Tetragonal Cu4BN2Cl from first principles

This crystal was derived from Ag4BN2Cl (P4/mmm; itself a randomly generated crystal) by replacing Ag by Cu.

How was it computed?
VASP relaxed the cell in PBEsol, with PBE PAW potentials (B, N, Cl, Cu), a 520 eV cutoff, Gaussian smearing of 0.02 eV. A copy was also relaxed with the machine-learned potential MACE-MPA-0.

Computing times, on virtual CPUs of a shared server
Method | k-points | One run
PBEsol (VASP) | 6×6×4 | 69 s on 1 CPU
revTPSS (VASP) | 6×6×4 | 7.3 min on 1 CPU
MACE-MPA-0 | n/a | under 1 s on 1 CPU
One run is the wall time to compute the 8-atom cell from scratch, at fixed geometry with those k-points, plus any analysis of its bands, orbitals and charges, which differs between methods.

Where are the atoms?
The crystal is tetragonal (P4/mmm). Its primitive cell in extended XYZ format, in Å:
8
Lattice="3.9256 0 0 0 3.9256 0 0 0 6.1401" pbc="T T T"
B 1.963 1.963 3.07
N 1.963 1.963 1.677
N 1.963 1.963 4.463
Cl 0 0 3.07
Cu 0 1.963 1.237
Cu 1.963 0 4.903
Cu 0 1.963 4.903
Cu 1.963 0 1.237

Cu has 2 Cl at 2.69 and 2 N at 2.01 Å.

What does the calculation predict?
Formation energy (eV/atom): PBEsol gives 0.144, MACE-MPA-0 gives 0.099
Volume per atom (Å³): PBEsol gives 11.83, MACE-MPA-0 gives 12.60
Bulk modulus (GPa): MACE-MPA-0 gives 73
Highest TO phonon at Γ (cm⁻¹): PBEsol gives 1337, MACE-MPA-0 gives 1396

It has no band gap in PBEsol.

What is known of its stability?
At 0 K, PBEsol finds a vibration that is very soft or unstable. In PBEsol it is unstable against its elements.